Relaxed point defects in MgGa2SiN4 (I-42m)

Each is one defect in a periodic cell, named by the atoms that it adds and removes. Nearby atoms may have rearranged, and its site needn't be the most stable one. Unless it was free, the lattice is the bulk crystal's, which may come from another functional.

Zn in place of one Ga atom (Ga19Mg10N40Si10Zn, charge -1), relaxed in r2SCAN:
80
Lattice="-4.538 0 8.5054 -9.076 4.538 0 -6.807 -6.807 -4.2527" pbc="T T T"
Mg -6.805 -6.785 -4.233
N -8.116 -5.583 -3.266
N -10.084 -3.532 -3.236
Ga -11.335 -4.537 -2.126
Zn -6.804 -4.539 -2.128
Ga -13.616 -2.265 -2.116
Ga -9.072 -2.278 -2.116
Ga -11.35 -0.002 -2.13
N -10.338 -5.808 -1.02
N -12.337 -3.282 -1.021
N -7.849 -3.227 -0.987
N -14.838 -1.314 -0.989
N -10.348 -1.258 -1.023
N -5.8 -1.259 -1.023
N -12.346 1.267 -1.028
N -7.81 1.261 -1.023
Mg -13.61 -4.534 0.006
Mg -9.053 -4.537 -0.017
Si -15.865 -2.277 -0.007
Si -11.342 -2.269 0
Si -6.822 -2.263 -0.006
Mg -13.631 -0.003 -0.025
Mg -9.075 -0.005 0.002
Mg -4.536 -0.004 0.002
Si -11.347 2.267 -0.002
Si -6.807 2.268 0
N -14.883 -3.292 1.038
N -10.339 -3.274 1.026
N -5.803 -3.267 1.016
N -16.881 -1.278 1.02
N -12.349 -1.265 1.023
N -3.278 -1.277 1.024
N -7.805 -1.245 1.041
N -10.34 1.263 1.022
N -5.799 1.266 1.025
N -7.808 3.27 1.021
Ga -11.34 -4.537 2.133
Ga -18.149 -2.263 2.125
Ga -13.613 -2.276 2.124
Ga -9.069 -2.27 2.126
Ga -4.542 -2.274 2.121
Ga -15.877 -0.003 2.108
Ga -11.346 -0.004 2.124
Ga -6.803 0.006 2.135
Ga -2.26 0.004 2.114
Ga -9.076 2.274 2.125
N -10.069 -5.54 3.227
N -17.152 -3.538 3.229
N -12.616 -3.542 3.228
N -8.05 -3.538 3.209
N -14.615 -1.006 3.224
N -10.08 -1.003 3.228
N -5.537 -1.003 3.233
N -12.611 1.003 3.228
N -8.071 1.011 3.233
N -10.081 3.526 3.23
Mg -15.881 -2.271 4.249
Si -13.613 -0.004 4.249
Mg -11.348 2.27 4.248
Si -13.618 -4.557 4.255
Si -9.068 -4.521 4.251
Mg -11.343 -2.292 4.269
Mg -6.808 -2.27 4.251
Si -9.076 0.001 4.25
Si -4.533 0.001 4.255
N -10.032 -3.495 5.235
N -17.142 -1.009 5.268
N -12.613 -1.005 5.272
N -8.063 -0.993 5.272
N -14.617 1.003 5.273
N -10.089 1.001 5.269
N -5.537 1.004 5.279
N -12.608 3.531 5.279
Ga -9.082 -2.274 6.363
Ga -11.346 -0.007 6.376
Ga -6.805 0.003 6.384
Ga -13.615 2.268 6.382
Ga -9.084 2.261 6.377
N -5.798 -1.268 7.484
N -7.828 1.261 7.47

Zn in place of one Ga atom (Ga19Mg10N40Si10Zn, charge +1, atomic moments summing to 1.5 μB), relaxed in r2SCAN:
80
Lattice="-4.538 0 8.5054 -9.076 4.538 0 -6.807 -6.807 -4.2527" pbc="T T T"
N -8.102 -5.581 -3.255
N -10.073 -3.535 -3.228
Ga -11.337 -4.547 -2.132
Zn -6.802 -4.548 -2.121
Ga -13.593 -2.297 -2.137
Ga -9.093 -2.244 -2.141
Ga -11.346 0.009 -2.133
N -10.334 -5.809 -1.025
N -12.336 -3.288 -1.027
N -7.817 -3.203 -1.026
N -14.875 -1.34 -1.028
N -10.348 -1.255 -1.028
N -5.81 -1.272 -1.035
N -12.35 1.268 -1.028
N -7.811 1.263 -1.023
Mg -9.06 -4.556 -0.019
Si -15.883 -2.296 0.033
Si -11.343 -2.271 -0.016
Si -6.8 -2.243 0.028
Mg -13.625 0.011 -0.022
Mg -9.077 0.002 0.002
Mg -4.537 0.001 0.005
Si -11.344 2.267 -0.001
Si -6.804 2.263 -0.004
N -14.877 -3.291 1.042
N -10.326 -3.267 1.012
N -5.809 -3.277 1.026
N -16.88 -1.266 1.027
N -12.361 -1.276 1.012
N -7.812 -1.254 1.041
N -3.281 -1.274 1.022
N -10.346 1.263 1.025
N -5.8 1.261 1.022
N -7.81 3.264 1.022
Ga -11.336 -4.542 2.12
Ga -18.151 -2.271 2.13
Ga -13.615 -2.276 2.133
Ga -9.075 -2.262 2.134
Ga -4.54 -2.273 2.132
Ga -15.88 -0.005 2.135
Ga -11.354 0 2.118
Ga -6.798 0.008 2.138
Ga -2.281 -0.014 2.127
Ga -9.071 2.256 2.117
N -10.075 -5.542 3.226
N -17.146 -3.535 3.233
N -12.604 -3.54 3.224
N -8.071 -3.53 3.231
N -14.616 -1.006 3.233
N -10.087 -1.002 3.226
N -5.538 -1.005 3.23
N -12.61 1.003 3.226
N -8.072 1.004 3.229
N -10.065 3.54 3.216
Si -13.619 -4.534 4.243
Si -9.07 -4.546 4.248
Si -9.077 0.002 4.248
Mg -20.403 -2.27 4.254
Mg -15.882 -2.27 4.255
Mg -11.357 -2.269 4.256
Mg -6.803 -2.264 4.256
Si -13.615 0.006 4.25
Si -4.534 -0.003 4.253
Mg -11.349 2.264 4.253
Mg -6.802 2.265 4.256
N -10.049 -3.492 5.249
N -17.15 -1.006 5.281
N -12.608 -0.997 5.273
N -8.068 -0.994 5.274
N -14.618 1.008 5.275
N -10.077 1.005 5.277
N -5.534 1.004 5.275
N -12.603 3.533 5.276
Ga -9.063 -2.257 6.379
Ga -11.35 0.009 6.376
Ga -6.799 0.004 6.377
Ga -13.611 2.268 6.38
Ga -9.08 2.263 6.389
N -5.802 -1.265 7.483
N -7.812 1.256 7.482

Zn in place of one Ga atom (Ga19Mg10N40Si10Zn, charge +3), loosely relaxed in r2SCAN:
80
Lattice="-4.538 0 8.5054 -9.076 4.538 0 -6.807 -6.807 -4.2527" pbc="T T T"
N -10.055 -3.549 -3.21
N -7.18 -5.927 -2.258
Zn -6.811 -3.982 -2.285
Ga -13.524 -2.337 -2.234
Ga -11.344 -4.588 -2.12
Ga -9.103 -2.19 -2.117
Ga -11.338 0.055 -2.129
N -15.332 -1.62 -1.34
N -12.343 -3.274 -1.05
N -10.312 -5.803 -1.007
N -7.905 -3.191 -0.981
N -5.784 -1.269 -1.014
N -10.373 -1.232 -1.039
N -12.319 1.344 -1.049
N -7.817 1.259 -1.031
Mg -9.073 -4.523 0.011
Si -11.348 -2.255 -0.026
Si -6.809 -2.242 0.007
Mg -9.076 0 0.003
Mg -4.522 -0.01 0.027
Mg -13.539 0.112 -0.041
Si -6.806 2.229 -0.005
Si -11.312 2.316 0.002
Si -16.061 -2.486 0.112
N -14.874 -3.303 1.035
N -5.804 -3.305 0.972
N -10.356 -3.244 1.013
N -16.903 -1.299 1.018
N -7.795 -1.251 1.027
N -12.395 -1.243 0.954
N -3.222 -1.222 1.049
N -10.341 1.27 0.991
N -5.789 1.256 1.021
N -7.818 3.226 1.04
Ga -11.325 -4.532 2.077
Ga -18.194 -2.277 2.147
Ga -9.066 -2.251 2.105
Ga -4.532 -2.272 2.115
Ga -13.647 -2.184 2.06
Ga -15.88 -0.011 2.099
Ga -11.349 0.025 2.085
Ga -6.794 -0.002 2.131
Ga -9.093 2.188 2.147
Ga -2.263 -0.161 2.354
N -10.094 -5.505 3.234
N -17.153 -3.534 3.246
N -12.595 -3.495 3.193
N -8.042 -3.537 3.168
N -14.645 -1.02 3.232
N -10.064 -0.958 3.167
N -5.519 -1.005 3.208
N -12.645 0.968 3.188
N -8.046 0.998 3.228
N -10.173 3.264 3.385
Si -13.859 -4.266 3.973
Si -9.06 -4.482 4.212
Mg -6.796 -2.266 4.213
Mg -11.331 -2.163 4.163
Si -13.636 0.002 4.243
Si -9.059 0 4.232
Mg -6.799 2.261 4.229
Mg -20.33 -2.271 4.257
Mg -15.931 -2.221 4.258
Si -4.538 -0.01 4.256
Mg -11.462 2.114 4.369
N -9.983 -3.366 5.148
N -8.021 -0.973 5.244
N -17.184 -0.952 5.298
N -12.62 -0.998 5.261
N -10.081 0.937 5.306
N -14.62 1.023 5.267
N -5.528 1.029 5.254
N -12.629 3.532 5.297
Ga -6.765 0.007 6.332
Ga -9.022 -2.179 6.356
Ga -11.354 -0.035 6.406
Ga -9.155 2.234 6.352
Ga -13.635 2.277 6.399
N -5.779 -1.185 7.513
N -7.804 1.255 7.468

Zn in place of one Ga atom (Ga19Mg10N40Si10Zn, atomic moments summing to 0.8 μB), relaxed in r2SCAN:
80
Lattice="-4.538 0 8.5054 -9.076 4.538 0 -6.807 -6.807 -4.2527" pbc="T T T"
Mg -15.872 -2.253 -4.225
N -8.127 -5.572 -3.238
N -10.084 -3.533 -3.23
Ga -11.34 -4.544 -2.128
Zn -6.805 -4.546 -2.129
Ga -13.601 -2.282 -2.123
Ga -9.09 -2.254 -2.133
Ga -11.343 0.004 -2.129
N -10.341 -5.811 -1.024
N -12.334 -3.286 -1.022
N -7.842 -3.215 -1.018
N -14.846 -1.319 -1.013
N -10.347 -1.257 -1.022
N -5.799 -1.26 -1.031
N -12.342 1.268 -1.026
N -7.811 1.262 -1.023
Mg -13.611 -4.538 0.002
Mg -9.059 -4.549 -0.025
Si -15.876 -2.285 -0.006
Si -11.341 -2.272 -0.003
Si -6.804 -2.253 -0.002
Mg -13.623 -0.001 -0.025
Mg -9.075 0 0.002
Mg -4.537 0 0.002
Si -11.344 2.268 0.003
Si -6.806 2.267 -0.002
N -14.881 -3.285 1.032
N -10.329 -3.276 1.018
N -5.807 -3.275 1.013
N -16.882 -1.273 1.016
N -12.35 -1.269 1.021
N -7.808 -1.258 1.031
N -3.285 -1.28 1.021
N -10.342 1.262 1.025
N -5.801 1.264 1.023
N -7.807 3.267 1.024
Ga -11.338 -4.539 2.127
Ga -18.152 -2.265 2.126
Ga -13.613 -2.273 2.126
Ga -9.071 -2.271 2.128
Ga -4.544 -2.278 2.122
Ga -15.88 -0.006 2.114
Ga -11.348 -0.005 2.125
Ga -6.802 0.004 2.132
Ga -2.28 -0.017 2.123
Ga -9.075 2.267 2.123
N -10.073 -5.538 3.235
N -17.15 -3.535 3.228
N -12.611 -3.542 3.23
N -8.059 -3.536 3.223
N -14.617 -1.005 3.227
N -10.079 -1.009 3.231
N -5.54 -1.006 3.229
N -12.611 1.002 3.225
N -8.071 1.004 3.227
N -10.082 3.524 3.225
Si -13.627 -4.543 4.25
Mg -15.883 -2.27 4.247
Si -13.615 0.003 4.248
Si -9.06 -4.537 4.256
Mg -11.351 -2.284 4.272
Mg -6.804 -2.268 4.253
Si -9.074 0 4.251
Si -4.537 -0.003 4.254
Mg -11.35 2.267 4.251
N -10.027 -3.496 5.262
N -17.14 -1.009 5.279
N -12.611 -1 5.271
N -8.059 -0.992 5.273
N -14.615 1.007 5.277
N -10.083 1.002 5.271
N -5.537 1.006 5.276
N -12.609 3.533 5.279
Ga -9.059 -2.257 6.377
Ga -11.346 0.002 6.375
Ga -6.801 0.006 6.381
Ga -13.613 2.272 6.385
Ga -9.083 2.265 6.376
N -5.799 -1.257 7.492
N -7.822 1.262 7.472

Zn in place of one Ga atom (Ga19Mg10N40Si10Zn, charge +2, atomic moments summing to 2.3 μB), relaxed in r2SCAN:
80
Lattice="-4.538 0 8.5054 -9.076 4.538 0 -6.807 -6.807 -4.2527" pbc="T T T"
N -8.123 -5.564 -3.245
N -10.064 -3.545 -3.219
Ga -11.349 -4.552 -2.133
Zn -6.799 -4.549 -2.126
Ga -13.602 -2.296 -2.137
Ga -9.091 -2.243 -2.138
Ga -11.33 0.018 -2.129
N -10.342 -5.805 -1.025
N -12.342 -3.285 -1.033
N -7.826 -3.218 -1.018
N -14.857 -1.317 -1.011
N -10.346 -1.255 -1.03
N -5.814 -1.285 -1.043
N -12.339 1.268 -1.024
N -7.811 1.266 -1.024
Mg -9.07 -4.564 -0.009
Si -15.886 -2.288 0.028
Si -11.345 -2.27 -0.022
Si -6.796 -2.253 0.033
Mg -13.614 0.016 -0.005
Mg -9.075 0.007 0.002
Mg -4.544 0.003 0
Si -11.341 2.268 0.013
Si -6.806 2.265 -0.004
N -14.874 -3.286 1.032
N -10.332 -3.263 1.012
N -5.803 -3.277 1.029
N -16.881 -1.264 1.027
N -12.352 -1.279 1.02
N -7.812 -1.259 1.033
N -3.287 -1.273 1.022
N -10.345 1.261 1.032
N -5.804 1.261 1.018
N -7.813 3.268 1.022
Ga -11.34 -4.546 2.109
Ga -18.152 -2.275 2.121
Ga -13.615 -2.275 2.131
Ga -9.071 -2.264 2.125
Ga -4.54 -2.272 2.137
Ga -15.873 -0.006 2.128
Ga -11.352 -0.001 2.129
Ga -6.798 0.007 2.134
Ga -2.294 -0.017 2.134
Ga -9.075 2.26 2.121
N -10.075 -5.539 3.218
N -17.145 -3.53 3.236
N -12.601 -3.543 3.221
N -8.063 -3.527 3.217
N -14.618 -1.009 3.239
N -10.08 -1.015 3.235
N -5.542 -1.004 3.226
N -12.61 0.999 3.227
N -8.078 0.996 3.223
N -10.068 3.545 3.215
Si -13.629 -4.534 4.222
Si -9.056 -4.547 4.213
Mg -6.806 2.264 4.25
Mg -20.396 -2.262 4.255
Mg -15.882 -2.273 4.257
Mg -11.368 -2.275 4.262
Mg -6.799 -2.264 4.251
Si -13.613 0.007 4.254
Si -9.074 -0.001 4.256
Si -4.539 -0.006 4.252
Mg -11.349 2.265 4.251
N -10.022 -3.524 5.267
N -17.162 -0.986 5.293
N -12.607 -1.001 5.275
N -8.065 -0.999 5.278
N -14.615 1.012 5.276
N -10.078 1.001 5.278
N -5.539 1.004 5.271
N -12.606 3.535 5.274
Ga -9.047 -2.254 6.387
Ga -11.353 0.011 6.378
Ga -6.799 0.006 6.372
Ga -13.607 2.273 6.381
Ga -9.087 2.267 6.38
N -5.806 -1.259 7.49
N -7.818 1.258 7.47
